Relaxed structures from a DFT study of gaseous PO(OH); name: hydroxooxophosphorus

They can include metastable forms and fragments. An ion may have rearranged or come apart. Learned potentials proposed many of the starting structures.

The neutral form of PO(OH) (1 H, 2 O and 1 P atoms, singlet), relaxed in ωB97X-D3(BJ):
4
pbc="F F F"
P -0.25 0.104 0.919
O 1.215 0.165 0.892
O -0.828 -0.108 -0.567
H -0.136 -0.162 -1.245

The cation of PO(OH) (1 H, 2 O and 1 P atoms, charge +1, doublet), relaxed in ωB97X-D3(BJ):
4
pbc="F F F"
P 0.605 0.143 -0.36
O 0.446 1.188 -1.354
O -0.573 -0.314 0.52
H -0.478 -1.017 1.195

The anion of PO(OH) (1 H, 2 O and 1 P atoms, charge -1, doublet), relaxed in ωB97X-D3(BJ):
4
pbc="F F F"
P -0.311 0.081 0.973
O 1.209 0.178 0.828
O -0.859 -0.132 -0.645
H -0.039 -0.127 -1.156
